Relaxed structures from a DFT study of interstitial Li in HfO2 (P21/c)

They can include metastable forms, forms that only their symmetry keeps from distorting, and reference structures, such as a clean host or a free molecule. Many lattices were held, and may come from another functional. Learned potentials proposed many of the starting structures, and made any amorphous part.

A supercell with the defect (32 Hf, 1 Li and 64 O atoms, charge +1), relaxed in HSE06:
97
Lattice="1.7293 0 -10.4475 9.3624 0 5.2101 -5.1136 -10.3633 0.0068" pbc="T T T"
Li -0.412 -4.924 -10.196
O -1.295 -8.623 -9.642
Hf 0.407 -2.326 -9.342
Hf -2.48 -10.13 -8.916
O -0.772 -5.982 -8.697
O 4.338 -0.871 -8.645
O 1.069 -9.033 -7.954
O 1.055 -3.839 -7.969
O 1.518 -6.518 -7.754
O 1.535 -1.321 -7.721
O -1.742 -9.485 -7.043
O 3.362 -4.311 -7.042
Hf -0.038 -5.382 -6.764
Hf 5.082 -0.219 -6.763
Hf 5.08 -5.396 -6.742
Hf 2.196 -7.989 -6.325
Hf 2.192 -2.801 -6.321
Hf 7.298 -2.802 -6.314
O -1.194 -6.911 -6.064
O 3.908 -6.904 -6.032
O 3.903 -1.706 -6.025
O 0.63 -3.921 -5.36
O 0.632 -9.109 -5.35
O 5.76 -9.101 -5.344
O 5.725 -3.92 -5.313
O 1.112 -6.43 -5.15
O 6.206 -6.425 -5.094
O 1.101 -1.252 -5.107
O 6.217 -1.259 -5.114
O -2.166 -8.657 -4.439
O 2.93 -8.646 -4.433
O 2.938 -3.452 -4.437
O 8.034 -3.484 -4.414
Hf -0.438 -7.588 -4.189
Hf 4.641 -7.568 -4.146
Hf -0.461 -2.368 -4.142
Hf 4.641 -2.35 -4.14
Hf 1.756 -10.15 -3.696
Hf -3.358 -10.137 -3.689
Hf 1.798 -4.966 -3.743
Hf 6.741 -4.961 -3.63
O -1.622 -6.076 -3.448
O 3.501 -6.038 -3.423
O 3.463 -0.867 -3.405
O 8.581 -0.875 -3.408
O 0.213 -3.864 -2.756
O 0.193 -9.041 -2.732
O 5.31 -9.022 -2.731
O 5.256 -3.822 -2.692
O 0.73 -6.562 -2.568
O 5.771 -6.504 -2.48
O 0.667 -1.342 -2.491
O 5.781 -1.332 -2.497
O -2.596 -9.456 -1.808
O 2.511 -9.498 -1.818
O 2.473 -4.331 -1.808
O 7.584 -4.312 -1.8
Hf -0.767 -5.441 -1.675
Hf 4.191 -5.399 -1.496
Hf 4.213 -0.216 -1.532
Hf 9.336 -0.215 -1.525
Hf 1.344 -8.014 -1.087
Hf 6.439 -7.993 -1.091
Hf 1.321 -2.809 -1.083
Hf 6.426 -2.797 -1.063
O 3.048 -6.914 -0.799
O -2.066 -6.801 -0.765
O 3.029 -1.727 -0.806
O 8.147 -1.714 -0.798
O -0.24 -9.102 -0.114
O 4.877 -9.105 -0.114
O -0.313 -3.982 -0.121
O 4.863 -3.93 -0.09
O 0.272 -6.45 0.071
O 5.351 -6.437 0.13
O 0.232 -1.263 0.121
O 5.334 -1.257 0.115
O 2.078 -8.66 0.794
O 2.043 -3.461 0.793
O 7.178 -3.463 0.818
Hf -1.296 -7.572 1.078
Hf 3.79 -7.561 1.093
Hf 3.778 -2.377 1.086
Hf 0.901 -10.154 1.531
Hf 0.903 -4.977 1.521
Hf 6.006 -4.971 1.54
O 2.617 -6.053 1.812
O 7.725 -0.879 1.812
O 4.45 -9.026 2.499
O 4.455 -3.846 2.516
O 4.921 -6.51 2.739
O 4.914 -1.34 2.722
O 1.646 -9.49 3.407
O 6.782 -4.343 3.462
Hf 8.47 -0.216 3.687
Hf 5.589 -7.97 4.14
O 7.279 -1.711 4.431

A supercell with the defect (32 Hf, 1 Li and 64 O atoms, charge +1), relaxed in PBEsol:
97
Lattice="1.7293 0 -10.4475 9.3624 0 5.2101 -5.1136 -10.3633 0.0068" pbc="T T T"
Li -0.402 -4.903 -10.184
O -1.305 -8.609 -9.626
Hf 0.415 -2.32 -9.342
Hf -2.486 -10.127 -8.916
O -0.772 -5.978 -8.703
O 4.347 -0.855 -8.662
O 1.045 -3.836 -7.961
O 1.057 -9.03 -7.944
O 1.527 -6.52 -7.76
O 1.547 -1.323 -7.73
O -1.751 -9.502 -7.026
O 3.353 -4.328 -7.026
Hf -0.033 -5.388 -6.761
Hf 5.089 -0.223 -6.763
Hf 5.086 -5.401 -6.742
Hf 2.189 -7.993 -6.325
Hf 2.186 -2.805 -6.322
Hf 7.293 -2.807 -6.316
O -1.189 -6.926 -6.075
O 3.917 -6.921 -6.048
O 3.913 -1.725 -6.043
O 0.619 -3.923 -5.351
O 0.623 -9.113 -5.34
O 5.748 -9.103 -5.335
O 5.717 -3.922 -5.307
O 1.12 -6.427 -5.157
O 6.216 -6.423 -5.105
O 6.228 -1.257 -5.125
O 1.113 -1.25 -5.117
O -2.175 -8.641 -4.421
O 2.92 -8.628 -4.415
O 8.026 -3.468 -4.398
O 2.93 -3.435 -4.421
Hf -0.433 -7.584 -4.185
Hf 4.647 -7.564 -4.145
Hf -0.455 -2.364 -4.142
Hf 4.649 -2.346 -4.141
Hf -3.365 -10.134 -3.688
Hf 1.748 -10.146 -3.697
Hf 1.791 -4.96 -3.743
Hf 6.736 -4.958 -3.633
O -1.615 -6.062 -3.462
O 3.511 -6.019 -3.439
O 3.472 -0.851 -3.421
O 8.59 -0.856 -3.425
O 0.182 -9.039 -2.722
O 5.299 -9.021 -2.721
O 0.206 -3.857 -2.748
O 5.247 -3.818 -2.685
O 0.741 -6.567 -2.575
O 5.777 -6.511 -2.49
O 0.678 -1.343 -2.501
O 5.792 -1.335 -2.508
O -2.605 -9.473 -1.792
O 2.501 -9.516 -1.801
O 2.464 -4.35 -1.792
O 7.577 -4.328 -1.787
Hf -0.762 -5.446 -1.672
Hf 4.198 -5.404 -1.497
Hf 4.219 -0.222 -1.531
Hf 9.343 -0.218 -1.525
Hf 1.337 -8.019 -1.088
Hf 6.432 -7.998 -1.09
Hf 1.314 -2.814 -1.085
Hf 6.421 -2.802 -1.067
O 3.056 -6.931 -0.815
O -2.059 -6.819 -0.781
O 3.039 -1.744 -0.824
O 8.157 -1.731 -0.817
O -0.251 -9.105 -0.105
O 4.865 -9.108 -0.104
O -0.322 -3.981 -0.112
O 4.855 -3.934 -0.083
O 0.278 -6.446 0.064
O 5.362 -6.435 0.12
O 0.243 -1.259 0.111
O 5.345 -1.255 0.105
O 2.068 -8.642 0.812
O 2.035 -3.443 0.809
O 7.173 -3.448 0.83
Hf -1.294 -7.567 1.079
Hf 3.796 -7.557 1.094
Hf 3.785 -2.374 1.085
Hf 0.893 -10.149 1.53
Hf 0.897 -4.972 1.521
Hf 6.001 -4.966 1.538
O 2.625 -6.037 1.796
O 7.733 -0.862 1.795
O 4.439 -9.023 2.51
O 4.445 -3.844 2.522
O 4.931 -6.512 2.728
O 4.925 -1.343 2.712
O 1.635 -9.507 3.424
O 6.779 -4.354 3.472
Hf 8.475 -0.219 3.687
Hf 5.583 -7.974 4.14
O 7.289 -1.726 4.415

A supercell with the defect (32 Hf, 1 Li and 64 O atoms, charge +1), relaxed in RPBE:
97
Lattice="1.7293 0 -10.4475 9.3624 0 5.2101 -5.1136 -10.3633 0.0068" pbc="T T T"
Li -0.432 -4.893 -10.218
O -1.33 -8.577 -9.59
Hf 0.418 -2.327 -9.346
Hf -2.487 -10.132 -8.914
O -0.764 -5.961 -8.722
O 4.374 -0.818 -8.699
O 1.03 -3.834 -7.952
O 1.041 -9.026 -7.936
O 1.542 -6.522 -7.769
O 1.563 -1.329 -7.739
O -1.776 -9.539 -6.988
O 3.326 -4.367 -6.988
Hf -0.033 -5.384 -6.761
Hf 5.091 -0.22 -6.765
Hf 5.087 -5.396 -6.742
Hf 2.188 -7.988 -6.324
Hf 2.185 -2.802 -6.321
Hf 7.291 -2.801 -6.316
O -1.165 -6.961 -6.107
O 3.944 -6.96 -6.087
O 3.941 -1.764 -6.081
O 0.61 -9.12 -5.333
O 5.731 -9.108 -5.325
O 0.604 -3.926 -5.342
O 5.701 -3.926 -5.299
O 1.136 -6.423 -5.166
O 6.233 -6.419 -5.11
O 6.245 -1.255 -5.132
O 1.13 -1.246 -5.126
O -2.2 -8.603 -4.382
O 2.893 -8.589 -4.376
O 2.902 -3.395 -4.382
O 8.011 -3.447 -4.371
Hf -0.432 -7.588 -4.186
Hf 4.648 -7.57 -4.145
Hf -0.452 -2.367 -4.145
Hf 4.65 -2.35 -4.142
Hf 1.747 -10.151 -3.696
Hf -3.367 -10.138 -3.685
Hf 1.792 -4.964 -3.744
Hf 6.732 -4.963 -3.627
O -1.588 -6.025 -3.497
O 3.54 -5.979 -3.478
O 3.499 -0.813 -3.459
O 8.615 -0.823 -3.463
O 0.167 -9.034 -2.714
O 5.283 -9.021 -2.712
O 0.196 -3.848 -2.742
O 5.232 -3.814 -2.675
O 0.758 -6.57 -2.584
O 5.787 -6.52 -2.493
O 0.694 -1.343 -2.509
O 5.809 -1.339 -2.516
O 2.474 -9.557 -1.762
O -2.628 -9.507 -1.754
O 2.435 -4.39 -1.753
Hf -0.752 -5.443 -1.673
O 7.553 -4.363 -1.749
Hf 4.198 -5.4 -1.495
Hf 4.221 -0.216 -1.532
Hf 9.346 -0.215 -1.527
Hf 1.337 -8.016 -1.086
Hf 6.431 -7.994 -1.086
Hf 1.315 -2.807 -1.085
Hf 6.421 -2.796 -1.064
O 3.085 -6.972 -0.853
O 3.066 -1.781 -0.862
O 8.184 -1.768 -0.856
O -2.04 -6.849 -0.812
O -0.266 -9.108 -0.098
O 4.85 -9.113 -0.094
O -0.337 -3.985 -0.106
O 4.841 -3.938 -0.073
O 0.296 -6.441 0.055
O 5.378 -6.432 0.114
O 0.259 -1.256 0.102
O 5.36 -1.25 0.097
O 2.009 -3.405 0.846
O 2.041 -8.601 0.851
O 7.149 -3.411 0.866
Hf -1.296 -7.569 1.08
Hf 3.797 -7.559 1.094
Hf 3.786 -2.379 1.085
Hf 0.891 -10.152 1.531
Hf 0.895 -4.976 1.52
Hf 6.003 -4.97 1.54
O 2.653 -5.996 1.757
O 7.76 -0.823 1.756
O 4.424 -9.017 2.52
O 4.431 -3.841 2.532
O 4.947 -6.514 2.722
O 4.941 -1.346 2.702
O 1.608 -9.545 3.462
O 6.763 -4.38 3.5
Hf 8.476 -0.214 3.685
Hf 5.58 -7.97 4.143
O 7.313 -1.76 4.379

A supercell with the defect (32 Hf, 1 Li and 64 O atoms, charge +1), relaxed in r2SCAN:
97
Lattice="1.7293 0 -10.4475 9.3624 0 5.2101 -5.1136 -10.3633 0.0068" pbc="T T T"
Li -0.42 -4.914 -10.206
O -1.307 -8.609 -9.623
Hf 0.412 -2.328 -9.344
Hf -2.484 -10.132 -8.915
O -0.768 -5.974 -8.706
O 4.349 -0.855 -8.663
O 1.045 -3.837 -7.962
O 1.057 -9.031 -7.946
O 1.528 -6.519 -7.759
O 1.547 -1.323 -7.728
O -1.753 -9.502 -7.024
O 3.351 -4.328 -7.024
Hf -0.035 -5.382 -6.762
Hf 5.086 -0.218 -6.763
Hf 5.083 -5.395 -6.742
Hf 2.192 -7.988 -6.324
Hf 2.188 -2.8 -6.321
Hf 7.294 -2.801 -6.316
O -1.186 -6.925 -6.077
O 3.919 -6.921 -6.05
O 3.915 -1.724 -6.045
O 0.619 -3.922 -5.353
O 0.622 -9.112 -5.343
O 5.748 -9.103 -5.336
O 5.715 -3.921 -5.308
O 1.121 -6.429 -5.155
O 6.217 -6.423 -5.101
O 1.113 -1.25 -5.115
O 6.228 -1.258 -5.122
O -2.177 -8.641 -4.42
O 2.918 -8.628 -4.413
O 8.027 -3.473 -4.401
O 2.927 -3.434 -4.418
Hf -0.436 -7.589 -4.186
Hf 4.645 -7.569 -4.145
Hf -0.456 -2.369 -4.143
Hf 4.646 -2.351 -4.141
Hf 1.751 -10.151 -3.697
Hf -3.362 -10.138 -3.688
Hf 1.794 -4.966 -3.743
Hf 6.739 -4.961 -3.631
O -1.612 -6.062 -3.462
O 3.513 -6.02 -3.441
O 3.475 -0.851 -3.423
O 8.592 -0.859 -3.427
O 0.182 -9.039 -2.725
O 5.298 -9.022 -2.723
O 0.205 -3.858 -2.749
O 5.247 -3.82 -2.687
O 0.741 -6.564 -2.572
O 5.778 -6.509 -2.486
O 0.679 -1.342 -2.499
O 5.793 -1.333 -2.505
O -2.606 -9.472 -1.79
O 2.5 -9.516 -1.8
O 2.462 -4.349 -1.79
O 7.575 -4.327 -1.785
Hf -0.761 -5.442 -1.672
Hf 4.195 -5.399 -1.496
Hf 4.217 -0.216 -1.531
Hf 9.341 -0.214 -1.526
Hf 1.34 -8.014 -1.087
Hf 6.434 -7.993 -1.09
Hf 1.318 -2.808 -1.084
Hf 6.423 -2.796 -1.065
O 3.059 -6.932 -0.817
O -2.058 -6.817 -0.78
O 3.041 -1.743 -0.825
O 8.159 -1.73 -0.818
O -0.251 -9.104 -0.107
O 4.865 -9.107 -0.107
O -0.324 -3.982 -0.114
O 4.854 -3.932 -0.085
O 0.281 -6.447 0.066
O 5.362 -6.436 0.123
O 0.243 -1.262 0.113
O 5.346 -1.256 0.108
O 2.066 -8.642 0.814
O 2.033 -3.444 0.81
O 7.17 -3.448 0.833
Hf -1.296 -7.572 1.081
Hf 3.793 -7.561 1.094
Hf 3.782 -2.378 1.085
Hf 0.896 -10.154 1.53
Hf 0.899 -4.977 1.521
Hf 6.004 -4.971 1.54
O 2.628 -6.036 1.794
O 7.736 -0.862 1.793
O 4.439 -9.024 2.507
O 4.445 -3.845 2.521
O 4.932 -6.511 2.732
O 4.925 -1.341 2.714
O 1.634 -9.507 3.426
O 6.776 -4.355 3.475
Hf 8.473 -0.215 3.686
Hf 5.585 -7.969 4.141
O 7.29 -1.726 4.413
